Relaxed point defects in TiZr2GeO8 (I-42m)

Each is one defect in a periodic cell, named by the atoms that it adds and removes. Nearby atoms may have rearranged, and its site needn't be the most stable one. Unless it was free, the lattice is the bulk crystal's, which may come from another functional.

One O vacancy (Ge8O63Ti8Zr16, charge +2), loosely relaxed in r2SCAN:
95
Lattice="-9.9488 0 0 0 -9.9488 0 -4.9744 -4.9744 10.094" pbc="T T T"
Ge -2.423 -7.481 0.034
Ge -7.481 -2.425 0.033
Ge -7.488 -7.489 0.055
O -3.563 -6.423 0.934
O -6.422 -3.563 0.933
O -1.401 -3.506 0.941
O -3.506 -1.401 0.942
O -1.223 -8.498 0.959
O -8.501 -1.228 0.959
O -6.528 -8.579 1.091
O -8.578 -6.529 1.093
O -4.009 -4.01 1.442
O -4.032 -9 1.524
O -5.913 -5.913 1.539
O -0.998 -5.865 1.493
O -9 -4.032 1.524
O -5.866 -0.999 1.495
O -0.897 -0.896 1.488
Zr -2.489 -9.96 2.524
Zr -4.978 -7.466 2.549
Zr -7.466 -4.977 2.549
Zr -2.527 -4.951 2.513
Zr -9.96 -2.488 2.523
Zr -4.951 -2.529 2.511
Zr -7.311 -10.029 2.637
Zr -10.032 -7.311 2.64
O -8.338 -11.599 3.486
O -3.445 -11.482 3.535
O -9.108 -9.108 3.491
O -11.601 -8.339 3.486
O -3.449 -6.478 3.523
O -11.48 -3.445 3.535
O -6.477 -3.449 3.523
O -6.541 -8.409 3.639
O -8.406 -6.541 3.638
O -11.047 -11.046 4.064
O -6.035 -10.984 4.086
O -3.922 -8.859 4.112
O -10.984 -6.034 4.087
O -6.022 -6.022 4.116
O -8.859 -3.922 4.111
O -3.886 -3.886 4.108
Ge -9.928 -9.926 4.902
Ti -2.489 -12.436 5.051
Ge -4.957 -9.938 5.078
Ti -2.509 -7.464 5.051
Ti -7.33 -7.328 5.119
Ge -9.94 -4.955 5.078
Ge -4.952 -4.951 5.074
Ti -7.466 -2.51 5.05
O -8.837 -10.961 5.878
O -10.964 -8.836 5.878
O -3.91 -11.028 6.026
O -3.893 -6.058 5.997
O -11.03 -3.907 6.025
O -6.059 -3.891 5.996
O -5.987 -8.854 6.056
O -8.856 -5.986 6.056
O -8.435 -8.433 6.33
O -11.479 -11.477 6.566
O -6.506 -11.475 6.556
O -3.38 -8.427 6.576
O -11.478 -6.504 6.557
O -6.484 -6.482 6.605
O -8.429 -3.378 6.576
O -3.429 -3.428 6.632
Zr -7.487 -9.943 7.511
Zr -9.944 -7.484 7.511
Zr -9.978 -12.434 7.588
Zr -4.987 -12.415 7.595
Zr -12.436 -9.976 7.59
Zr -4.933 -7.512 7.565
Zr -12.417 -4.985 7.596
Zr -7.515 -4.931 7.564
O -5.943 -13.989 8.54
O -9.024 -10.887 8.528
O -10.884 -9.027 8.526
O -13.984 -5.946 8.543
O -10.904 -13.942 8.645
O -13.939 -10.909 8.648
O -5.933 -9.022 8.577
O -9.019 -5.936 8.58
O -8.508 -8.509 9.024
O -6.389 -11.369 9.127
O -11.368 -6.39 9.127
O -6.396 -6.397 9.129
O -8.469 -13.546 9.174
O -11.383 -11.384 9.201
O -13.544 -8.472 9.172
O -13.571 -13.573 9.297
Ti -5.111 -5.112 9.938
Ti -9.985 -9.984 10.074
Ti -5.02 -9.913 10.079
Ge -7.489 -7.488 10.064
Ti -9.914 -5.018 10.08

One Zr vacancy (Ge8O64Ti8Zr15, charge -4), loosely relaxed in r2SCAN:
95
Lattice="-9.9488 0 0 0 -9.9488 0 -4.9744 -4.9744 10.094" pbc="T T T"
Ti -4.986 -9.949 0.02
Ti -4.961 -4.963 0.021
Ge -7.46 -2.49 0.017
Ge -2.49 -2.477 0.015
Ti -9.951 -9.872 0.083
Ti -9.943 -5.041 0.083
O -1.546 -8.714 0.865
O -6.388 -8.495 0.919
O -3.562 -6.418 0.917
O -8.403 -6.204 0.865
O -6.342 -3.527 0.946
O -3.605 -1.436 0.945
O -1.392 -3.505 0.966
O -8.556 -1.46 0.968
O -8.968 -8.992 1.36
O -0.98 -5.921 1.358
O -4.051 -9.023 1.532
O -5.897 -5.889 1.533
O -3.997 -4.056 1.548
O -5.95 -0.908 1.547
O -9.007 -4.013 1.566
O -0.942 -0.953 1.567
Zr -7.565 -9.868 2.492
Zr -4.976 -7.459 2.505
Zr -2.384 -5.049 2.491
Zr -9.95 -2.486 2.538
Zr -4.979 -2.484 2.518
Zr -2.41 -9.837 2.554
Zr -7.542 -5.078 2.553
O -8.381 -11.514 3.507
O -3.4 -11.46 3.49
O -6.499 -8.405 3.476
O -3.444 -6.518 3.474
O -6.547 -3.464 3.494
O -11.515 -3.41 3.51
O -11.482 -8.436 3.682
O -8.411 -6.489 3.677
O -6.018 -11.068 4.095
O -10.99 -11.022 4.122
O -3.95 -8.852 4.074
O -5.999 -6.069 4.076
O -8.909 -3.904 4.121
O -3.929 -3.855 4.093
O -8.694 -9.01 4.174
O -11.204 -5.913 4.177
Ti -2.497 -12.419 5.021
Ge -4.981 -9.947 5.023
Ti -12.364 -7.456 4.961
Ti -7.534 -7.467 4.962
Ge -4.969 -4.971 5.024
Ti -7.457 -2.501 5.02
Ge -9.924 -9.927 5.053
Ge -9.975 -4.994 5.054
O -8.906 -11.064 6.005
O -3.899 -11.02 5.962
O -6.035 -8.905 6.004
O -3.913 -6.015 6.002
O -10.994 -3.858 6.007
O -6.051 -3.899 5.964
O -10.954 -8.891 6.072
O -8.942 -6.032 6.066
O -6.519 -11.485 6.527
O -3.432 -3.436 6.528
O -11.525 -11.49 6.589
O -8.404 -8.389 6.612
O -3.425 -8.408 6.56
O -11.494 -6.53 6.613
O -6.525 -6.511 6.559
O -8.376 -3.432 6.588
Zr -4.973 -12.432 7.537
Zr -9.948 -12.432 7.565
Zr -12.44 -9.925 7.573
Zr -7.441 -9.944 7.558
Zr -9.948 -7.459 7.595
Zr -4.974 -7.46 7.566
Zr -12.456 -4.975 7.56
Zr -7.459 -4.995 7.572
O -10.893 -14.006 8.547
O -5.901 -13.981 8.521
O -13.995 -10.886 8.521
O -9.004 -10.859 8.545
O -10.898 -9.004 8.605
O -5.924 -9.01 8.576
O -13.974 -5.91 8.575
O -8.999 -5.913 8.602
O -8.576 -13.477 9.128
O -13.491 -13.437 9.062
O -11.32 -11.388 9.129
O -6.407 -11.43 9.061
O -13.479 -8.518 9.132
O -6.418 -6.396 9.132
O -8.535 -8.533 9.169
O -11.363 -6.382 9.171
Ge -7.44 -12.458 10.083
Ge -12.458 -12.406 10.082

One Zr vacancy (Ge8O64Ti8Zr15, charge -3, atomic moments summing to 0.9 μB), loosely relaxed in r2SCAN:
95
Lattice="-9.9488 0 0 0 -9.9488 0 -4.9744 -4.9744 10.094" pbc="T T T"
Ti -9.92 -5.014 0.05
Ti -4.962 -4.959 0.01
Ge -7.458 -2.493 0.015
Ge -2.492 -2.473 0.013
Ti -4.987 -0.006 0.009
Ti -9.973 -9.901 0.052
O -1.541 -8.701 0.882
O -6.406 -8.498 0.929
O -3.539 -6.415 0.931
O -8.41 -6.219 0.88
O -6.344 -3.52 0.956
O -1.404 -3.507 0.968
O -8.55 -1.463 0.97
O -3.605 -1.445 0.954
O -8.984 -9.003 1.345
O -0.96 -5.911 1.358
O -4.049 -9.02 1.519
O -5.901 -5.893 1.521
O -4.009 -4.065 1.55
O -5.943 -0.9 1.545
O -9.012 -4.017 1.557
O -0.939 -0.956 1.553
Zr -7.56 -9.875 2.503
Zr -4.977 -7.461 2.509
Zr -2.391 -5.037 2.51
Zr -9.951 -2.486 2.544
Zr -4.977 -2.481 2.53
Zr -2.413 -9.848 2.562
Zr -7.54 -5.071 2.566
O -8.384 -11.514 3.507
O -3.4 -11.46 3.501
O -6.501 -8.402 3.48
O -3.443 -6.523 3.477
O -6.545 -3.464 3.503
O -11.511 -3.409 3.512
O -11.485 -8.448 3.687
O -8.408 -6.479 3.686
O -6.025 -11.065 4.095
O -10.986 -11.017 4.113
O -3.954 -8.859 4.063
O -5.992 -6.063 4.064
O -8.91 -3.901 4.114
O -3.924 -3.862 4.091
O -8.699 -9.008 4.162
O -11.192 -5.918 4.164
Ti -2.494 -12.421 5.023
Ge -4.982 -9.95 5.022
Ge -9.925 -9.923 5.05
Ti -12.363 -7.455 4.961
Ti -7.536 -7.471 4.96
Ge -4.969 -4.969 5.025
Ti -7.458 -2.494 5.023
Ge -9.972 -4.994 5.051
O -8.904 -11.057 6.005
O -3.902 -11.017 5.969
O -6.033 -8.904 6.004
O -3.914 -6.017 6.002
O -10.997 -3.862 6.005
O -6.047 -3.898 5.97
O -10.953 -8.896 6.08
O -8.945 -6.022 6.078
O -6.521 -11.483 6.538
O -6.522 -6.509 6.548
O -3.432 -3.435 6.531
O -11.523 -11.49 6.581
O -8.402 -8.385 6.606
O -3.425 -8.408 6.552
O -11.495 -6.533 6.604
O -8.377 -3.43 6.581
Zr -4.974 -12.432 7.537
Zr -9.949 -12.433 7.563
Zr -12.434 -9.926 7.569
Zr -7.448 -9.937 7.557
Zr -9.944 -7.459 7.591
Zr -4.975 -7.458 7.561
Zr -12.452 -4.977 7.556
Zr -7.463 -4.995 7.57
O -10.892 -14.006 8.55
O -5.905 -13.975 8.528
O -13.992 -10.889 8.529
O -9.004 -10.862 8.552
O -10.902 -8.996 8.611
O -5.921 -9.01 8.576
O -13.974 -5.909 8.574
O -8.994 -5.921 8.611
O -8.573 -13.479 9.124
O -13.487 -13.444 9.065
O -11.324 -11.383 9.126
O -6.407 -11.42 9.076
O -13.482 -8.524 9.134
O -6.417 -6.394 9.13
O -8.536 -8.536 9.172
O -11.365 -6.382 9.168
Ge -7.443 -12.465 10.082
Ge -12.454 -12.404 10.078

One Ti vacancy (Ge8O64Ti7Zr16, charge -4), loosely relaxed in r2SCAN:
95
Lattice="-9.9488 0 0 0 -9.9488 0 -4.9744 -4.9744 10.094" pbc="T T T"
Ge -7.547 -7.547 0.04
Ge -2.405 -2.406 0.035
O -6.259 -8.5 0.856
O -3.526 -6.423 0.924
O -8.499 -6.257 0.854
O -1.45 -3.686 0.857
O -6.423 -3.527 0.93
O -3.687 -1.45 0.855
O -1.501 -8.444 1.179
O -8.45 -1.496 1.175
O -8.689 -8.686 1.522
O -5.903 -5.904 1.507
O -4.046 -4.047 1.506
O -1.254 -1.253 1.525
O -4.035 -9.069 1.585
O -0.879 -5.911 1.586
O -9.066 -4.033 1.583
O -5.913 -0.882 1.585
Zr -7.495 -9.956 2.515
Zr -2.452 -9.94 2.516
Zr -9.958 -7.496 2.517
Zr -4.938 -7.462 2.468
Zr -2.489 -5.01 2.468
Zr -7.46 -4.936 2.47
Zr -9.941 -2.453 2.516
Zr -5.012 -2.49 2.469
O -3.46 -11.521 3.492
O -6.485 -8.378 3.492
O -3.365 -6.584 3.489
O -8.377 -6.488 3.491
O -11.519 -3.464 3.492
O -6.579 -3.369 3.496
O -8.499 -11.399 3.659
O -11.391 -8.507 3.665
O -6.006 -6.006 4.019
O -3.941 -3.941 4.019
O -11.039 -11.042 4.127
O -6.074 -11.008 4.122
O -8.856 -8.859 4.124
O -3.873 -8.888 4.122
O -11.009 -6.077 4.122
O -8.889 -3.876 4.121
Ge -9.949 -9.947 5.035
Ge -4.974 -9.948 5.044
Ti -7.422 -7.422 4.994
Ge -9.949 -4.975 5.043
Ti -2.523 -2.525 4.995
Ti -7.501 -12.399 5.094
Ti -12.402 -7.497 5.093
Ge -4.974 -4.973 5.053
O -3.915 -11.052 5.964
O -6.034 -8.847 5.966
O -3.882 -6.068 5.957
O -8.846 -6.034 5.965
O -11.049 -3.915 5.965
O -6.066 -3.884 5.964
O -8.917 -10.982 6.067
O -10.981 -8.918 6.071
O -6.42 -6.419 6.427
O -3.531 -3.53 6.425
O -11.558 -11.557 6.597
O -6.546 -11.462 6.594
O -3.404 -8.438 6.594
O -8.341 -8.341 6.592
O -11.461 -6.547 6.595
O -8.438 -3.404 6.594
Zr -4.966 -12.467 7.574
Zr -9.986 -12.436 7.62
Zr -12.434 -9.984 7.62
Zr -7.462 -9.912 7.618
Zr -9.913 -7.464 7.619
Zr -4.98 -7.428 7.573
Zr -12.469 -4.968 7.573
Zr -7.43 -4.982 7.574
O -10.887 -14.043 8.503
O -14.042 -10.883 8.501
O -5.857 -9.009 8.503
O -9.012 -5.858 8.502
O -6.234 -13.663 8.564
O -9.018 -10.881 8.579
O -10.877 -9.022 8.583
O -13.674 -6.223 8.558
O -13.422 -13.418 8.908
O -6.478 -6.475 8.91
O -8.662 -13.478 9.233
O -11.396 -11.398 9.163
O -6.422 -11.234 9.233
O -13.475 -8.656 9.231
O -8.5 -8.503 9.158
O -11.24 -6.424 9.231
Ge -7.376 -12.522 10.047
Ti -9.947 -9.953 10.09
Ti -4.974 -9.947 10.091
Ge -12.518 -7.379 10.057
Ti -9.95 -4.976 10.092

One Ti vacancy (Ge8O64Ti7Zr16, charge -3, atomic moments summing to 0.9 μB), loosely relaxed in r2SCAN:
95
Lattice="-9.9488 0 0 0 -9.9488 0 -4.9744 -4.9744 10.094" pbc="T T T"
Ge -7.541 -7.54 0.047
Ge -2.411 -2.411 0.042
O -6.258 -8.5 0.86
O -3.529 -6.421 0.922
O -8.499 -6.255 0.858
O -1.45 -3.687 0.861
O -6.423 -3.527 0.93
O -3.69 -1.451 0.859
O -1.505 -8.441 1.181
O -8.444 -1.503 1.173
O -8.691 -8.691 1.506
O -5.903 -5.903 1.513
O -4.047 -4.046 1.511
O -1.251 -1.252 1.509
O -4.034 -9.071 1.582
O -0.878 -5.913 1.583
O -9.067 -4.031 1.58
O -5.916 -0.881 1.581
Zr -2.455 -9.953 2.518
Zr -7.49 -9.942 2.518
Zr -9.945 -7.493 2.519
Zr -4.939 -7.463 2.473
Zr -2.487 -5.009 2.472
Zr -7.463 -4.937 2.474
Zr -9.956 -2.457 2.518
Zr -5.011 -2.488 2.474
O -3.457 -11.522 3.496
O -6.488 -8.377 3.497
O -3.37 -6.579 3.495
O -8.376 -6.491 3.495
O -11.52 -3.461 3.497
O -6.574 -3.374 3.502
O -8.49 -11.408 3.644
O -11.398 -8.5 3.653
O -6.008 -6.01 4.032
O -3.938 -3.94 4.029
O -11.033 -11.036 4.114
O -6.071 -11.01 4.118
O -8.863 -8.866 4.11
O -3.876 -8.886 4.119
O -11.012 -6.074 4.12
O -8.888 -3.879 4.117
Ge -9.951 -9.946 5.034
Ge -4.974 -9.948 5.043
Ti -7.429 -7.426 4.998
Ge -9.949 -4.976 5.043
Ti -2.52 -2.518 5
Ti -7.494 -12.405 5.088
Ti -12.407 -7.492 5.088
Ge -4.973 -4.973 5.053
O -3.914 -11.047 5.968
O -6.035 -8.852 5.97
O -3.888 -6.06 5.972
O -8.851 -6.035 5.969
O -11.046 -3.913 5.969
O -6.059 -3.89 5.977
O -8.914 -10.984 6.053
O -10.985 -8.913 6.06
O -6.431 -6.43 6.439
O -3.521 -3.52 6.435
O -11.553 -11.552 6.589
O -6.546 -11.465 6.591
O -3.403 -8.433 6.592
O -8.347 -8.346 6.584
O -11.466 -6.546 6.593
O -8.434 -3.403 6.591
Zr -4.974 -12.466 7.571
Zr -9.988 -12.438 7.614
Zr -12.437 -9.986 7.615
Zr -7.461 -9.909 7.613
Zr -9.911 -7.461 7.614
Zr -4.971 -7.43 7.572
Zr -12.467 -4.975 7.571
Zr -7.432 -4.971 7.572
O -10.888 -14.044 8.505
O -14.045 -10.887 8.505
O -5.855 -9.007 8.506
O -9.009 -5.855 8.506
O -6.231 -13.664 8.581
O -9.018 -10.88 8.573
O -10.875 -9.024 8.577
O -13.675 -6.22 8.576
O -13.414 -13.413 8.908
O -6.48 -6.48 8.911
O -8.665 -13.475 9.23
O -11.396 -11.397 9.162
O -6.424 -11.232 9.23
O -13.475 -8.659 9.225
O -8.5 -8.502 9.158
O -11.237 -6.425 9.226
Ge -7.381 -12.517 10.043
Ge -12.511 -7.387 10.047
Ti -9.948 -9.952 10.092
Ti -4.975 -9.949 10.091
Ti -9.948 -4.976 10.091

One Ge vacancy (Ge7O64Ti8Zr16, charge -4), loosely relaxed in r2SCAN:
95
Lattice="-9.9488 0 0 0 -9.9488 0 -4.9744 -4.9744 10.094" pbc="T T T"
Ti -9.948 -9.948 0.025
Ge -2.467 -7.484 0.005
Ti -0.001 -4.975 0
Ge -7.485 -2.466 0.004
Ti -4.975 -0.001 0
O -6.387 -8.527 0.932
O -8.528 -6.385 0.93
O -3.551 -6.4 0.924
O -1.424 -3.563 0.932
O -6.401 -3.55 0.922
O -3.565 -1.423 0.93
O -1.405 -8.544 0.966
O -8.544 -1.405 0.966
O -9.01 -9.009 1.525
O -4.02 -9.02 1.536
O -5.917 -5.916 1.491
O -0.93 -5.93 1.536
O -9.021 -4.019 1.536
O -4.036 -4.035 1.492
O -5.931 -0.929 1.536
O -0.94 -0.939 1.524
Zr -4.932 -7.439 2.524
Zr -2.512 -5.018 2.524
Zr -7.439 -4.929 2.524
Zr -5.021 -2.511 2.523
Zr -2.462 -9.969 2.587
Zr -7.487 -9.927 2.589
Zr -9.929 -7.488 2.588
Zr -9.971 -2.462 2.587
O -8.412 -11.488 3.506
O -3.541 -11.474 3.492
O -11.488 -8.411 3.506
O -6.407 -8.425 3.495
O -3.445 -6.506 3.487
O -8.423 -6.409 3.492
O -11.473 -3.542 3.494
O -6.506 -3.444 3.488
O -11.168 -11.167 4.063
O -6.092 -11 4.12
O -3.859 -8.899 4.12
O -8.73 -8.73 4.065
O -11 -6.091 4.12
O -6.034 -6.033 4.067
O -8.9 -3.86 4.119
O -3.915 -3.914 4.068
Ti -12.307 -12.306 4.922
Ti -7.591 -7.59 4.923
Ge -4.976 -9.949 5.046
Ge -9.95 -4.975 5.047
Ge -4.975 -4.973 5.046
Ti -7.593 -12.308 5.17
Ti -12.309 -7.592 5.169
O -8.731 -11.168 6.03
O -3.859 -11 5.971
O -6.091 -8.897 5.973
O -11.169 -8.73 6.029
O -8.899 -6.091 5.972
O -3.915 -6.034 6.023
O -11.002 -3.859 5.972
O -6.037 -3.913 6.022
O -11.488 -11.487 6.586
O -6.408 -11.473 6.597
O -8.41 -8.409 6.586
O -3.543 -8.425 6.598
O -6.503 -6.501 6.603
O -11.474 -6.407 6.597
O -8.428 -3.543 6.597
O -3.447 -3.446 6.603
Zr -9.929 -12.41 7.506
Zr -7.489 -9.97 7.505
Zr -12.413 -9.929 7.506
Zr -9.971 -7.487 7.506
Zr -4.931 -12.46 7.568
Zr -5.02 -7.438 7.569
Zr -7.44 -5.019 7.569
Zr -12.461 -4.93 7.569
O -10.878 -13.969 8.556
O -5.913 -13.986 8.599
O -13.969 -10.88 8.555
O -9.01 -10.89 8.569
O -10.888 -9.012 8.567
O -5.931 -9.022 8.556
O -13.981 -5.918 8.602
O -9.02 -5.931 8.555
O -11.355 -11.355 9.127
O -8.545 -8.545 9.127
O -13.499 -13.499 9.169
O -8.526 -13.514 9.162
O -6.386 -11.373 9.161
O -13.512 -8.529 9.161
O -11.37 -6.388 9.161
O -6.399 -6.4 9.169
Ge -12.416 -12.416 10.088
Ti -9.952 -9.949 10.068
Ge -7.484 -7.483 10.088

One Ge vacancy (Ge7O64Ti8Zr16, charge -3, atomic moments summing to 0.8 μB), loosely relaxed in r2SCAN:
95
Lattice="-9.9488 0 0 0 -9.9488 0 -4.9744 -4.9744 10.094" pbc="T T T"
Ti -4.964 -9.933 0.016
Ge -2.474 -7.475 0.027
Ge -7.446 -7.439 0.002
Ti -0.014 -4.979 0.015
Ge -2.511 -2.503 0
Ti -9.929 -0.015 0.022
O -6.369 -8.509 0.939
O -8.535 -6.387 0.942
O -3.569 -6.381 0.921
O -6.397 -3.555 0.887
O -1.441 -3.577 0.939
O -8.544 -1.402 0.936
O -3.56 -1.413 0.942
O -1.411 -8.535 0.99
O -9.006 -9.006 1.53
O -5.927 -5.908 1.48
O -9.03 -4.015 1.544
O -4.044 -4.025 1.482
O -5.934 -0.921 1.541
O -0.938 -0.938 1.534
O -4.018 -9.016 1.555
O -0.934 -5.93 1.553
Zr -4.966 -7.435 2.509
Zr -2.514 -4.984 2.508
Zr -7.444 -4.929 2.519
Zr -5.02 -2.506 2.517
Zr -2.457 -9.967 2.59
Zr -7.489 -9.937 2.582
Zr -9.935 -7.491 2.587
Zr -9.964 -2.46 2.585
O -8.417 -11.483 3.499
O -3.55 -11.458 3.507
O -11.477 -8.423 3.543
O -6.431 -8.426 3.499
O -3.403 -6.547 3.459
O -8.44 -6.403 3.507
O -11.471 -3.523 3.499
O -6.519 -3.43 3.478
O -6.017 -6.024 4.034
O -3.915 -3.924 4.041
O -11.162 -11.141 4.087
O -6.096 -11.001 4.129
O -3.885 -8.866 4.138
O -8.763 -8.743 4.085
O -11.033 -6.07 4.137
O -8.896 -3.859 4.13
Ti -12.295 -12.287 4.915
Ti -7.628 -7.616 4.914
Ge -4.975 -9.959 5.047
Ge -9.939 -4.982 5.047
Ge -4.983 -4.962 5.026
Ti -2.504 -7.452 5.067
Ti -7.59 -12.313 5.174
O -11.188 -8.721 5.921
O -3.892 -6.056 5.944
O -8.734 -11.169 6.02
O -3.856 -10.992 5.988
O -6.059 -8.9 5.996
O -8.908 -6.101 5.988
O -11 -3.897 5.994
O -6.033 -3.915 6.017
O -11.481 -11.5 6.59
O -6.409 -11.487 6.611
O -8.405 -8.423 6.588
O -3.451 -8.396 6.622
O -11.505 -6.504 6.619
O -6.471 -6.491 6.597
O -8.414 -3.547 6.611
O -3.454 -3.474 6.593
Zr -9.92 -12.418 7.513
Zr -12.456 -9.99 7.539
Zr -7.479 -9.979 7.518
Zr -9.912 -7.441 7.542
Zr -4.927 -12.485 7.572
Zr -5.011 -7.468 7.573
Zr -7.41 -5.021 7.574
Zr -12.427 -4.938 7.57
O -10.897 -9.003 8.477
O -10.867 -13.967 8.567
O -5.903 -13.992 8.615
O -13.976 -10.909 8.575
O -9.015 -10.884 8.564
O -5.933 -9.028 8.569
O -13.97 -5.925 8.562
O -8.987 -5.924 8.576
O -11.368 -11.338 9.135
O -8.56 -8.531 9.134
O -13.478 -13.521 9.175
O -8.526 -13.509 9.179
O -6.39 -11.371 9.176
O -13.524 -8.55 9.169
O -11.347 -6.377 9.165
O -6.375 -6.416 9.178
Ti -9.964 -9.941 10.052
Ge -12.455 -7.442 10.069

One interstitial Zr atom (Ge8O64Ti8Zr17, charge +4), relaxed in r2SCAN:
97
Lattice="-9.9488 0 0 0 -9.9488 0 -4.9744 -4.9744 10.094" pbc="T T T"
Ti -5.032 -9.94 0.011
Ge -2.478 -7.76 0.001
Zr -2.489 -4.95 0.022
Ge -7.435 -2.397 0.023
Ge -7.527 -7.554 0.087
O -6.321 -8.553 0.946
O -8.516 -6.303 0.945
O -6.41 -3.588 0.924
O -1.542 -3.294 0.926
O -1.293 -8.553 1.008
O -3.428 -6.576 1.007
O -3.623 -1.351 1.031
O -8.533 -1.349 0.958
O -8.85 -8.826 1.433
O -1.011 -5.681 1.446
O -3.959 -4.2 1.434
O -3.977 -8.993 1.5
O -8.947 -3.932 1.541
O -5.971 -1.01 1.49
O -0.902 -0.865 1.541
O -5.966 -5.966 1.564
Zr -7.466 -9.954 2.529
Zr -4.95 -7.514 2.532
Zr -10.005 -7.436 2.515
Zr -4.922 -2.507 2.498
Zr -9.993 -2.43 2.522
Zr -2.487 -9.953 2.594
Zr -7.469 -4.962 2.603
Zr -2.507 -4.983 2.917
O -8.423 -11.485 3.535
O -3.423 -11.539 3.546
O -6.532 -8.393 3.526
O -11.535 -8.335 3.53
O -8.456 -6.502 3.534
O -6.484 -3.421 3.512
O -11.456 -3.406 3.636
O -3.505 -6.535 3.681
O -6.03 -11.02 4.029
O -8.948 -8.875 3.985
O -11.05 -10.98 4.108
O -3.913 -8.919 4.083
O -10.991 -5.997 4.102
O -6.11 -6.028 4.125
O -8.834 -3.899 4.112
O -3.951 -3.942 4.095
Ge -4.973 -9.991 5.027
Ge -9.978 -9.891 5.022
Ti -7.472 -7.41 4.967
Ti -7.451 -2.51 4.968
Ti -12.419 -12.379 5.128
Ti -12.472 -7.506 5.135
Ge -5.005 -5.009 5.087
Ge -9.942 -4.908 5.078
O -8.918 -10.959 6.004
O -3.869 -11.005 5.997
O -11.081 -8.867 5.985
O -6.037 -8.901 5.99
O -11.01 -3.861 6.047
O -6.065 -3.928 6.021
O -3.958 -6.051 6.08
O -8.907 -5.969 6.056
O -6.476 -11.485 6.446
O -8.486 -8.376 6.406
O -3.453 -3.421 6.545
O -11.463 -11.475 6.604
O -3.491 -8.41 6.584
O -6.563 -6.564 6.579
O -11.512 -6.508 6.56
O -8.396 -3.353 6.569
Zr -7.481 -9.92 7.206
Zr -12.456 -9.943 7.509
Zr -7.463 -4.943 7.51
Zr -9.918 -12.42 7.61
Zr -4.996 -12.45 7.563
Zr -9.951 -7.405 7.552
Zr -5.02 -7.441 7.602
Zr -12.444 -4.948 7.562
O -10.947 -8.973 8.547
O -10.896 -13.976 8.572
O -5.955 -13.934 8.605
O -13.952 -10.91 8.57
O -5.97 -9.161 8.649
O -13.92 -5.946 8.603
O -8.978 -10.736 8.685
O -8.891 -5.989 8.654
O -8.415 -8.384 9.047
O -8.608 -13.583 9.099
O -13.516 -13.507 9.098
O -6.536 -11.519 9.104
O -11.316 -6.378 9.127
O -6.276 -6.291 9.103
O -11.431 -11.384 9.205
O -13.476 -8.507 9.175
Ge -7.532 -7.119 9.994
Ti -14.845 -14.903 10.087
Ti -10.369 -10.001 10.073
Ti -14.535 -9.881 10.092

One interstitial Zr atom (Ge8O64Ti8Zr17, charge +3, atomic moments summing to 0.9 μB), loosely relaxed in r2SCAN:
97
Lattice="-9.9488 0 0 0 -9.9488 0 -4.9744 -4.9744 10.094" pbc="T T T"
Ti -9.863 -9.934 0.002
Ti -5.041 -9.934 0.022
Ge -2.498 -7.759 0.025
Ge -7.478 -7.5 0.038
Ti -9.642 -4.95 0
Ti -5.289 -4.979 0.003
Zr -2.468 -4.949 0.011
O -6.343 -8.547 0.939
O -6.4 -3.55 0.938
O -1.534 -3.296 0.905
O -8.523 -1.364 0.949
O -1.319 -8.568 1.02
O -3.477 -6.548 0.971
O -8.526 -6.359 0.961
O -3.619 -1.338 1.041
O -3.963 -8.962 1.478
O -8.915 -8.896 1.472
O -1.031 -5.71 1.521
O -3.948 -4.174 1.491
O -8.965 -3.953 1.531
O -5.941 -0.964 1.52
O -0.917 -0.885 1.533
O -5.964 -5.953 1.555
Zr -7.478 -9.953 2.522
Zr -4.969 -7.503 2.529
Zr -9.992 -7.44 2.519
Zr -4.939 -2.504 2.51
Zr -9.992 -2.443 2.507
Zr -2.487 -9.953 2.59
Zr -7.479 -4.96 2.578
Zr -2.508 -4.978 2.912
O -8.426 -11.493 3.513
O -3.43 -11.533 3.55
O -6.544 -8.385 3.505
O -11.531 -8.343 3.536
O -8.461 -6.487 3.546
O -6.492 -3.432 3.517
O -11.455 -3.404 3.63
O -3.506 -6.538 3.66
O -6.047 -11.031 4.049
O -8.935 -8.865 4.007
O -11.056 -10.977 4.097
O -3.92 -8.922 4.066
O -11.012 -6.014 4.146
O -6.102 -6.032 4.119
O -8.847 -3.898 4.108
O -3.947 -3.923 4.126
Ge -4.974 -9.99 5.02
Ge -9.985 -9.891 5.013
Ti -7.467 -7.412 4.973
Ti -7.464 -2.506 4.972
Ti -12.428 -12.381 5.125
Ti -12.463 -7.495 5.129
Ge -5.006 -5.007 5.088
Ge -9.948 -4.909 5.082
O -8.914 -10.974 5.962
O -3.877 -11.004 5.998
O -11.072 -8.862 5.988
O -6.04 -8.88 5.952
O -11.018 -3.858 6.046
O -6.068 -3.927 6.02
O -8.91 -5.96 6.067
O -3.95 -6.05 6.071
O -8.484 -8.362 6.423
O -6.478 -11.49 6.469
O -11.465 -11.464 6.59
O -3.488 -8.416 6.568
O -6.558 -6.556 6.571
O -11.521 -6.516 6.59
O -8.395 -3.356 6.56
O -3.448 -3.414 6.569
Zr -7.486 -9.917 7.192
Zr -12.449 -9.936 7.529
Zr -7.455 -4.938 7.508
Zr -9.92 -12.404 7.598
Zr -4.994 -12.446 7.577
Zr -5.011 -7.452 7.594
Zr -9.952 -7.401 7.563
Zr -12.442 -4.944 7.574
O -10.932 -8.965 8.547
O -10.88 -13.978 8.568
O -5.933 -13.955 8.598
O -13.936 -10.927 8.569
O -8.913 -10.754 8.603
O -6.006 -9.156 8.578
O -13.916 -5.952 8.599
O -8.87 -5.994 8.669
O -8.589 -13.577 9.079
O -13.494 -13.516 9.128
O -13.497 -8.512 9.144
O -8.471 -8.39 9.094
O -6.276 -6.308 9.095
O -6.463 -11.541 9.173
O -11.373 -11.378 9.171
O -11.313 -6.373 9.151
Ge -7.547 -7.109 9.987
Ge -12.431 -7.404 10.089
